Relaxed structures from a DFT study of Fe on B's site in BN (F-43m)

They can include metastable forms and reference structures, such as a clean host or a free molecule. Learned potentials proposed many of the starting structures, and made any amorphous part.

A periodic cell (B127FeN128, charge +1), relaxed in r2SCAN:
256
Lattice="-7.2192 7.2192 7.2192 7.2192 -7.2192 7.2192 7.2192 7.2192 -7.2192" pbc="T T T"
B 7.216 5.375 -5.375
B 5.375 7.217 -5.375
N 4.51 4.511 -4.511
N 8.124 4.492 -4.492
N 6.315 6.316 -4.507
N 4.492 8.125 -4.492
B 3.609 3.609 -3.609
B 7.217 3.597 -3.597
B 5.409 5.409 -3.601
B 3.597 7.217 -3.597
N 4.515 2.709 -2.708
N 8.12 2.703 -2.702
N 2.708 4.515 -2.708
N 6.316 4.51 -2.704
N 4.51 6.316 -2.704
N 2.702 8.12 -2.702
B 3.623 1.809 -1.809
B 7.218 1.802 -1.802
B 10.819 1.81 -1.81
B 1.809 3.623 -1.809
B 5.416 3.61 -1.802
B 9.021 3.609 -1.803
B 3.61 5.416 -1.802
B 7.218 5.414 -1.802
B 1.802 7.219 -1.802
B 5.413 7.218 -1.802
B 3.608 9.021 -1.803
B 1.809 10.82 -1.81
N 1.002 1.003 -1.003
N 4.513 0.903 -0.903
N 8.121 0.902 -0.901
N 11.726 0.903 -0.903
N 2.726 2.727 -0.905
N 6.316 2.707 -0.901
N 9.923 2.709 -0.903
N 0.902 4.513 -0.903
N 4.516 4.517 -0.901
N 8.12 4.512 -0.902
N 2.706 6.317 -0.901
N 6.317 6.318 -0.902
N 0.901 8.121 -0.901
N 4.512 8.121 -0.902
N 2.708 9.924 -0.903
N 0.903 11.727 -0.903
Fe -0.001 0 0
B 3.618 0 0
B 7.219 0 0
B 10.819 0 0
B 1.844 1.844 0.002
B 5.417 1.805 0.001
B 9.02 1.805 -0.001
B -0.001 3.619 0
B 3.621 3.622 0.002
B 7.219 3.61 0
B 1.805 5.418 0.001
B 5.417 5.417 0.001
B -0.001 7.219 0
B 3.609 7.219 0
B 1.805 9.021 -0.001
B -0.001 10.82 0
N 4.513 -0.903 0.903
N 8.121 -0.902 0.902
N 11.726 -0.903 0.904
N 2.711 0.903 0.904
N 6.317 0.902 0.902
N 9.924 0.903 0.903
N 0.903 2.712 0.904
N 4.514 2.709 0.903
N 8.121 2.707 0.902
N -0.903 4.513 0.903
N 2.708 4.515 0.903
N 6.317 4.512 0.902
N 0.901 6.317 0.902
N 4.512 6.318 0.902
N -0.902 8.121 0.902
N 2.706 8.122 0.902
N 0.902 9.925 0.903
N -0.904 11.727 0.904
N 1.002 -1.003 1.003
N -1.003 1.003 1.003
B 3.623 -1.809 1.81
B 7.218 -1.802 1.802
B 10.819 -1.81 1.81
B 1.844 0.002 1.844
B 5.417 0.001 1.806
B 9.02 -0.001 1.806
B 0.002 1.844 1.844
B 3.618 1.81 1.81
B 7.219 1.802 1.802
B 10.815 1.809 1.81
B -1.81 3.623 1.81
B 1.809 3.618 1.81
B 5.417 3.609 1.803
B 9.021 3.61 1.802
B 0 5.418 1.806
B 3.608 5.417 1.803
B 7.219 5.414 1.802
B -1.803 7.219 1.802
B 1.802 7.22 1.802
B 5.413 7.22 1.802
B -0.001 9.021 1.806
B 3.61 9.022 1.802
B -1.81 10.82 1.81
B 1.809 10.815 1.81
N 4.515 -2.709 2.709
N 8.12 -2.703 2.703
N 2.726 -0.905 2.727
N 6.316 -0.901 2.707
N 9.923 -0.903 2.709
N 0.903 0.903 2.712
N 4.514 0.903 2.709
N 8.121 0.901 2.707
N -0.906 2.727 2.727
N 2.708 2.708 2.708
N 6.317 2.703 2.703
N 9.922 2.709 2.709
N -2.709 4.515 2.709
N 0.902 4.515 2.709
N 4.51 4.511 2.704
N 8.122 4.51 2.705
N -0.902 6.317 2.707
N 2.702 6.318 2.703
N 6.316 6.316 2.706
N -2.703 8.12 2.703
N 0.901 8.122 2.707
N 4.51 8.122 2.705
N -0.904 9.924 2.709
N 2.708 9.923 2.709
B 3.609 -3.609 3.61
B 7.217 -3.597 3.597
B 1.809 -1.809 3.623
B 5.416 -1.802 3.61
B 9.021 -1.803 3.609
B -0.001 0 3.619
B 3.621 0.002 3.622
B 7.219 0 3.61
B -1.81 1.809 3.623
B 1.809 1.81 3.619
B 5.417 1.803 3.609
B 9.021 1.802 3.61
B -3.61 3.609 3.609
B 0.002 3.622 3.622
B 3.609 3.61 3.61
B 7.221 3.597 3.597
B -1.803 5.416 3.61
B 1.802 5.417 3.609
B 5.409 5.41 3.596
B -3.598 7.217 3.597
B -0.001 7.219 3.61
B 3.597 7.221 3.597
B -1.803 9.021 3.609
B 1.802 9.022 3.61
N 4.51 -4.511 4.511
N 8.124 -4.492 4.493
N 2.708 -2.709 4.516
N 6.316 -2.704 4.51
N 0.902 -0.903 4.513
N 4.516 -0.901 4.517
N 8.12 -0.902 4.513
N -0.903 0.903 4.513
N 2.708 0.903 4.515
N 6.317 0.902 4.513
N -2.709 2.709 4.516
N 0.902 2.709 4.515
N 4.51 2.704 4.511
N 8.122 2.704 4.51
N -4.511 4.511 4.511
N -0.902 4.517 4.517
N 2.703 4.511 4.511
N 6.313 4.492 4.493
N -2.705 6.316 4.51
N 0.902 6.318 4.513
N 4.492 6.314 4.493
N -4.493 8.125 4.493
N -0.903 8.121 4.513
N 2.704 8.122 4.51
B 7.216 -5.375 5.375
B 5.409 -3.601 5.409
B 3.61 -1.802 5.417
B 7.218 -1.802 5.414
B 1.805 0.001 5.418
B 5.417 0.001 5.417
B 0 1.805 5.418
B 3.608 1.803 5.417
B 7.219 1.802 5.414
B -1.803 3.61 5.417
B 1.802 3.609 5.417
B 5.409 3.596 5.41
B -3.601 5.409 5.409
B 0 5.417 5.417
B 3.595 5.41 5.41
B 7.221 5.375 5.375
B -5.376 7.217 5.375
B -1.802 7.218 5.414
B 1.801 7.22 5.414
B 5.374 7.221 5.375
N 6.216 6.216 6.217
N 6.315 -4.507 6.316
N 4.51 -2.704 6.316
N 2.706 -0.901 6.317
N 6.317 -0.902 6.318
N 0.901 0.902 6.317
N 4.512 0.902 6.318
N -0.902 2.707 6.317
N 2.702 2.703 6.318
N 6.316 2.706 6.316
N -2.705 4.51 6.316
N 0.902 4.512 6.318
N 4.492 4.492 6.314
N -4.508 6.316 6.316
N -0.903 6.318 6.318
N 2.705 6.316 6.316
B 5.374 -5.375 7.217
B 3.597 -3.597 7.217
B 1.802 -1.802 7.219
B 5.413 -1.802 7.219
B -0.001 0 7.219
B 3.609 0 7.219
B -1.803 1.802 7.219
B 1.802 1.802 7.22
B 5.413 1.802 7.22
B -3.598 3.597 7.217
B -0.001 3.61 7.219
B 3.597 3.597 7.221
B -5.376 5.375 7.217
B -1.802 5.414 7.219
B 1.801 5.414 7.22
B 5.374 5.375 7.222
N 4.492 -4.492 8.125
N 2.702 -2.703 8.121
N 0.901 -0.902 8.121
N 4.512 -0.902 8.121
N -0.902 0.902 8.121
N 2.706 0.901 8.122
N -2.703 2.703 8.121
N 0.901 2.707 8.122
N 4.51 2.704 8.122
N -4.493 4.492 8.125
N -0.903 4.512 8.121
N 2.704 4.51 8.122
B 3.608 -1.803 9.021
B 1.805 -0.001 9.021
B -0.001 1.805 9.021
B 3.61 1.802 9.022
B -1.803 3.609 9.021
B 1.802 3.61 9.022
N 2.708 -0.903 9.924
N 0.902 0.903 9.925
N -0.904 2.709 9.924
N 2.708 2.709 9.923
B 1.809 -1.81 10.82
B -0.001 0 10.82
B -1.81 1.81 10.82
B 1.809 1.809 10.815
N 0.903 -0.903 11.727
N -0.904 0.903 11.727

A periodic cell (B127FeN128, net moment 5 μB), relaxed in r2SCAN:
256
Lattice="-7.2192 7.2192 7.2192 7.2192 -7.2192 7.2192 7.2192 7.2192 -7.2192" pbc="T T T"
B 7.238 5.377 -5.376
B 5.375 7.239 -5.376
N 4.513 4.514 -4.514
N 8.126 4.479 -4.478
N 6.317 6.318 -4.506
N 4.478 8.128 -4.478
B 3.613 3.614 -3.614
B 7.222 3.595 -3.595
B 5.414 5.415 -3.607
B 3.594 7.223 -3.595
N 4.52 2.713 -2.712
N 8.121 2.698 -2.698
N 2.711 4.521 -2.712
N 6.318 4.511 -2.704
N 4.51 6.319 -2.704
N 2.697 8.122 -2.698
B 3.625 1.814 -1.814
B 7.219 1.801 -1.8
B 10.825 1.804 -1.804
B 1.813 3.626 -1.814
B 5.418 3.613 -1.804
B 9.023 3.606 -1.8
B 3.612 5.419 -1.804
B 7.219 5.414 -1.803
B 1.8 7.22 -1.801
B 5.413 7.22 -1.803
B 3.605 9.024 -1.8
B 1.803 10.826 -1.804
N 1.043 1.044 -1.044
N 4.514 0.905 -0.904
N 8.12 0.901 -0.9
N 11.724 0.901 -0.901
N 2.739 2.74 -0.908
N 6.317 2.707 -0.901
N 9.922 2.708 -0.9
N 0.903 4.515 -0.904
N 4.52 4.521 -0.902
N 8.12 4.512 -0.901
N 2.706 6.318 -0.901
N 6.318 6.319 -0.902
N 0.899 8.121 -0.9
N 4.511 8.121 -0.901
N 2.707 9.924 -0.9
N 0.9 11.726 -0.901
Fe -0.001 0 0
B 3.613 0 0
B 7.218 0 0
B 10.823 0 0
B 1.841 1.843 -0.019
B 5.415 1.805 0
B 9.021 1.805 0.001
B -0.001 3.614 0
B 3.623 3.624 -0.003
B 7.218 3.61 0
B 1.804 5.416 -0.001
B 5.417 5.418 -0.001
B -0.001 7.219 0
B 3.608 7.219 0
B 1.804 9.022 0.001
B -0.001 10.824 0
N 4.514 -0.905 0.905
N 8.12 -0.9 0.901
N 11.724 -0.901 0.901
N 2.712 0.901 0.901
N 6.316 0.901 0.901
N 9.922 0.905 0.905
N 0.9 2.713 0.901
N 4.514 2.708 0.901
N 8.119 2.707 0.902
N -0.906 4.515 0.905
N 2.707 4.515 0.901
N 6.316 4.512 0.902
N 0.899 6.317 0.901
N 4.511 6.317 0.902
N -0.902 8.121 0.901
N 2.706 8.121 0.902
N 0.903 9.923 0.905
N -0.902 11.726 0.902
N 1.043 -1.044 1.045
N -1.046 1.045 1.045
B 3.625 -1.814 1.815
B 7.219 -1.801 1.801
B 10.825 -1.804 1.805
B 1.841 -0.02 1.843
B 5.415 -0.001 1.806
B 9.021 0.001 1.806
B -0.021 1.843 1.843
B 3.611 1.804 1.805
B 7.217 1.801 1.801
B 10.812 1.814 1.815
B -1.815 3.626 1.814
B 1.803 3.612 1.805
B 5.413 3.606 1.8
B 9.018 3.613 1.805
B -0.002 5.416 1.805
B 3.605 5.414 1.8
B 7.217 5.414 1.804
B -1.802 7.22 1.801
B 1.8 7.218 1.801
B 5.413 7.218 1.804
B 0 9.022 1.806
B 3.612 9.019 1.805
B -1.805 10.826 1.805
B 1.813 10.813 1.815
N 4.519 -2.713 2.713
N 8.121 -2.698 2.699
N 2.739 -0.908 2.741
N 6.316 -0.902 2.708
N 9.922 -0.9 2.708
N 0.9 0.901 2.713
N 4.514 0.9 2.708
N 8.119 0.902 2.707
N -0.909 2.74 2.741
N 2.704 2.705 2.705
N 6.315 2.698 2.698
N 9.917 2.713 2.713
N -2.714 4.521 2.713
N 0.899 4.515 2.708
N 4.506 4.507 2.699
N 8.119 4.511 2.705
N -0.903 6.318 2.707
N 2.697 6.317 2.698
N 6.314 6.315 2.704
N -2.699 8.122 2.699
N 0.901 8.121 2.708
N 4.51 8.12 2.705
N -0.902 9.924 2.709
N 2.711 9.918 2.713
B 3.613 -3.614 3.615
B 7.222 -3.595 3.596
B 1.813 -1.814 3.626
B 5.418 -1.805 3.614
B 9.023 -1.8 3.606
B -0.001 0 3.615
B 3.623 -0.004 3.625
B 7.218 0 3.61
B -1.815 1.814 3.626
B 1.803 1.804 3.613
B 5.413 1.8 3.606
B 9.018 1.805 3.614
B -3.615 3.614 3.614
B -0.005 3.624 3.624
B 3.604 3.605 3.606
B 7.215 3.595 3.595
B -1.806 5.419 3.614
B 1.799 5.414 3.606
B 5.404 5.405 3.594
B -3.596 7.223 3.596
B -0.001 7.219 3.61
B 3.594 7.216 3.595
B -1.801 9.024 3.607
B 1.804 9.019 3.614
N 4.513 -4.514 4.515
N 8.126 -4.479 4.479
N 2.711 -2.713 4.521
N 6.318 -2.704 4.512
N 0.903 -0.905 4.516
N 4.52 -0.903 4.522
N 8.12 -0.901 4.513
N -0.906 0.905 4.516
N 2.707 0.9 4.515
N 6.316 0.901 4.513
N -2.714 2.713 4.521
N 0.899 2.708 4.515
N 4.505 2.699 4.507
N 8.119 2.705 4.512
N -4.515 4.514 4.515
N -0.904 4.521 4.521
N 2.697 4.507 4.507
N 6.31 4.479 4.479
N -2.706 6.319 4.512
N 0.9 6.317 4.513
N 4.478 6.311 4.479
N -4.48 8.127 4.479
N -0.903 8.121 4.513
N 2.703 8.12 4.512
B 7.238 -5.377 5.377
B 5.414 -3.607 5.415
B 3.612 -1.805 5.42
B 7.219 -1.803 5.415
B 1.804 -0.001 5.416
B 5.417 -0.001 5.419
B -0.002 1.805 5.416
B 3.605 1.8 5.415
B 7.217 1.803 5.415
B -1.806 3.613 5.42
B 1.799 3.606 5.415
B 5.404 3.593 5.405
B -3.608 5.415 5.415
B -0.002 5.418 5.419
B 3.592 5.405 5.405
B 7.198 5.377 5.377
B -5.378 7.239 5.377
B -1.804 7.22 5.415
B 1.802 7.218 5.415
B 5.375 7.2 5.377
N 6.174 6.175 6.175
N 6.317 -4.506 6.319
N 4.51 -2.704 6.319
N 2.706 -0.902 6.318
N 6.317 -0.902 6.319
N 0.899 0.9 6.318
N 4.511 0.901 6.318
N -0.903 2.707 6.318
N 2.697 2.698 6.317
N 6.314 2.704 6.315
N -2.706 4.511 6.319
N 0.9 4.512 6.318
N 4.478 4.479 6.311
N -4.508 6.318 6.319
N -0.903 6.319 6.319
N 2.703 6.315 6.315
B 5.375 -5.376 7.239
B 3.594 -3.595 7.223
B 1.8 -1.801 7.221
B 5.413 -1.803 7.221
B -0.001 0 7.22
B 3.608 0 7.22
B -1.802 1.801 7.22
B 1.8 1.801 7.219
B 5.413 1.803 7.219
B -3.596 3.595 7.223
B -0.001 3.61 7.22
B 3.594 3.595 7.216
B -5.378 5.377 7.239
B -1.804 5.414 7.221
B 1.802 5.414 7.219
B 5.375 5.377 7.2
N 4.478 -4.479 8.128
N 2.697 -2.698 8.122
N 0.899 -0.901 8.122
N 4.511 -0.901 8.121
N -0.902 0.901 8.122
N 2.706 0.902 8.121
N -2.699 2.698 8.122
N 0.901 2.707 8.121
N 4.51 2.704 8.12
N -4.48 4.479 8.128
N -0.903 4.512 8.121
N 2.703 4.511 8.12
B 3.605 -1.8 9.024
B 1.804 0.001 9.023
B 0 1.805 9.023
B 3.612 1.805 9.02
B -1.801 3.606 9.024
B 1.804 3.613 9.02
N 2.707 -0.9 9.924
N 0.903 0.905 9.924
N -0.902 2.708 9.924
N 2.711 2.713 9.918
B 1.803 -1.804 10.827
B -0.001 0 10.825
B -1.805 1.804 10.827
B 1.813 1.814 10.813
N 0.9 -0.901 11.726
N -0.902 0.901 11.726

A periodic cell (B127FeN128, charge -1, net moment 4 μB), relaxed in r2SCAN:
256
Lattice="-7.2192 7.2192 7.2192 7.2192 -7.2192 7.2192 7.2192 7.2192 -7.2192" pbc="T T T"
B 7.251 5.387 -5.383
B 5.385 7.253 -5.383
N 4.516 4.517 -4.516
N 8.129 4.472 -4.47
N 6.318 6.319 -4.502
N 4.471 8.13 -4.47
B 3.617 3.618 -3.617
B 7.226 3.595 -3.594
B 5.419 5.42 -3.611
B 3.594 7.227 -3.594
N 4.522 2.715 -2.715
N 8.122 2.695 -2.694
N 2.714 4.523 -2.715
N 6.319 4.511 -2.703
N 4.51 6.32 -2.703
N 2.694 8.123 -2.694
B 7.22 1.8 -1.8
B 10.832 1.798 -1.798
B 5.419 3.615 -1.806
B 9.026 3.603 -1.797
B 3.613 5.42 -1.807
B 7.22 5.414 -1.804
B 1.799 7.221 -1.8
B 5.413 7.222 -1.804
B 3.602 9.027 -1.797
B 1.797 10.834 -1.798
N 4.514 0.905 -0.905
N 8.12 0.9 -0.899
N 11.726 0.898 -0.899
N 2.741 2.742 -0.911
N 6.317 2.707 -0.902
N 9.924 2.706 -0.898
N 0.904 4.515 -0.906
N 4.521 4.522 -0.903
N 8.121 4.511 -0.9
N 2.706 6.318 -0.902
N 6.318 6.319 -0.901
N 0.898 8.122 -0.899
N 4.51 8.122 -0.9
N 2.705 9.925 -0.898
Fe -0.001 0 0.001
B 3.605 0 0
B 7.218 0 0
B 10.831 0 0
B 1.825 1.826 -0.033
B 5.412 1.804 -0.002
B 9.024 1.804 0.003
B -0.001 3.606 0
B 3.62 3.621 -0.008
B 7.218 3.609 0
B 1.803 5.413 -0.002
B 5.417 5.418 -0.002
B -0.001 7.219 0.001
B 3.608 7.219 0
B 1.803 9.025 0.003
B -0.001 10.832 0
N 4.514 -0.905 0.906
N 8.12 -0.899 0.9
N 11.726 -0.897 0.9
N 2.71 0.897 0.9
N 6.315 0.9 0.9
N 9.922 0.906 0.906
N 0.896 2.711 0.9
N 4.512 2.706 0.898
N 8.119 2.707 0.902
N -0.907 4.515 0.906
N 2.705 4.513 0.898
N 6.315 4.511 0.901
N 0.898 6.317 0.9
N 4.51 6.316 0.901
N -0.901 8.122 0.9
N 2.705 8.12 0.903
N 0.904 9.923 0.906
N -0.899 11.728 0.9
N 1.05 -1.051 1.065
N -1.053 1.051 1.065
B 3.622 -1.816 1.818
B 7.22 -1.8 1.801
B 10.833 -1.798 1.799
B 1.832 -0.033 1.836
B 5.412 -0.002 1.805
B 9.024 0.002 1.805
B -0.035 1.833 1.837
B 3.603 1.798 1.799
B 7.216 1.8 1.801
B 10.814 1.816 1.818
B -1.817 3.623 1.818
B 1.797 3.605 1.799
B 5.41 3.603 1.798
B 9.017 3.615 1.807
B -0.004 5.414 1.805
B 3.602 5.411 1.798
B 7.216 5.414 1.805
B -1.801 7.221 1.801
B 1.799 7.217 1.801
B 5.413 7.217 1.805
B 0.001 9.025 1.805
B 3.613 9.018 1.808
B -1.799 10.834 1.799
B 1.814 10.815 1.818
N 4.522 -2.715 2.716
N 8.122 -2.695 2.695
N 2.746 -0.911 2.75
N 6.317 -0.902 2.708
N 9.923 -0.898 2.708
N 0.899 0.9 2.717
N 4.513 0.898 2.708
N 8.119 0.902 2.708
N -0.912 2.747 2.75
N 2.701 2.702 2.703
N 6.314 2.695 2.695
N 9.914 2.715 2.716
N -2.716 4.523 2.716
N 0.897 4.514 2.708
N 4.502 4.503 2.695
N 8.117 4.511 2.704
N -0.904 6.318 2.708
N 2.694 6.315 2.695
N 6.312 6.313 2.702
N -2.696 8.123 2.695
N 0.901 8.12 2.708
N 4.51 8.118 2.704
N -0.899 9.925 2.708
N 2.714 9.915 2.716
B 3.617 -3.618 3.618
B 7.226 -3.595 3.595
B 1.816 -1.817 3.627
B 5.42 -1.808 3.616
B 9.026 -1.798 3.604
B -0.001 0 3.611
B 3.623 -0.008 3.625
B 7.218 0 3.61
B -1.818 1.817 3.627
B 1.798 1.799 3.608
B 5.41 1.798 3.604
B 9.016 1.808 3.616
B -3.619 3.618 3.618
B -0.009 3.624 3.625
B 3.6 3.601 3.602
B 7.21 3.595 3.595
B -1.809 5.421 3.616
B 1.797 5.412 3.604
B 5.401 5.402 3.593
B -0.001 7.219 3.61
B 3.594 7.211 3.595
B -1.799 9.027 3.604
B 1.806 9.018 3.616
N 4.516 -4.517 4.517
N 2.715 -2.716 4.525
N 6.32 -2.705 4.512
N 0.905 -0.906 4.518
N 4.523 -0.904 4.525
N 8.12 -0.901 4.512
N -0.907 0.906 4.518
N 2.707 0.899 4.516
N 6.316 0.901 4.512
N -2.717 2.716 4.525
N 0.897 2.708 4.516
N 4.503 2.696 4.504
N 8.116 2.705 4.512
N -4.519 4.518 4.517
N -0.905 4.524 4.525
N 2.695 4.504 4.504
N 6.307 4.472 4.471
N -2.707 6.321 4.512
N 0.9 6.317 4.512
N 4.471 6.308 4.471
N -0.902 8.122 4.512
N 2.704 8.118 4.512
B 5.42 -3.614 5.421
B 9.034 -3.596 5.402
B 3.615 -1.808 5.422
B 7.22 -1.806 5.415
B 1.804 -0.003 5.416
B 5.418 -0.002 5.419
B -0.004 1.805 5.415
B 3.603 1.799 5.413
B 7.216 1.806 5.415
B -1.809 3.616 5.422
B 1.798 3.605 5.413
B 5.403 3.596 5.402
B -3.616 5.421 5.421
B -0.003 5.419 5.419
B 3.595 5.404 5.402
B 7.185 5.387 5.384
B -1.807 7.222 5.415
B 1.804 7.217 5.415
B 5.385 7.186 5.384
B -3.597 9.035 5.402
N 6.167 6.168 6.155
N 6.321 -4.508 6.32
N 4.512 -2.706 6.322
N 2.707 -0.903 6.319
N 6.318 -0.903 6.32
N 0.899 0.9 6.318
N 4.511 0.901 6.318
N -0.904 2.708 6.319
N 2.696 2.697 6.316
N 6.313 2.704 6.314
N -2.707 4.513 6.322
N 0.9 4.513 6.318
N 4.476 4.477 6.308
N 8.116 4.508 6.321
N -4.51 6.322 6.32
N -0.904 6.32 6.32
N 2.703 6.314 6.314
B 3.597 -3.598 7.228
B 1.8 -1.802 7.222
B 5.414 -1.806 7.222
B -0.001 0 7.22
B 3.609 0 7.22
B -1.803 1.801 7.222
B 1.8 1.801 7.217
B 5.414 1.806 7.217
B -3.599 3.598 7.228
B -0.001 3.61 7.22
B 3.597 3.598 7.212
B -1.807 5.415 7.222
B 1.805 5.415 7.217
B 5.392 5.393 7.186
B 5.392 -5.393 7.253
B -5.394 5.393 7.253
N 4.475 -4.477 8.131
N 2.696 -2.697 8.123
N 0.899 -0.9 8.121
N 4.511 -0.901 8.122
N -0.901 0.9 8.121
N 2.707 0.903 8.12
N -2.698 2.697 8.123
N 0.902 2.708 8.12
N 4.512 2.706 8.118
N -4.478 4.477 8.131
N -0.902 4.513 8.122
N 2.705 4.513 8.118
B 3.603 -1.799 9.027
B 1.804 0.002 9.024
B 0.001 1.805 9.024
B 3.615 1.808 9.017
B -1.8 3.605 9.027
B 1.807 3.616 9.017
N 2.707 -0.899 9.923
N 0.905 0.906 9.921
N -0.9 2.708 9.923
N 2.715 2.716 9.914
B 1.798 -1.799 10.831
B -0.001 0 10.828
B 3.623 0.008 10.814
B -1.8 1.799 10.831
B 1.816 1.817 10.812
N 0.899 -0.9 11.722
N -0.901 0.9 11.722
N 2.746 0.911 11.69
N 0.91 2.747 11.69
B 1.832 0.033 12.603
B 0.032 1.833 12.603
N 1.05 1.051 13.374
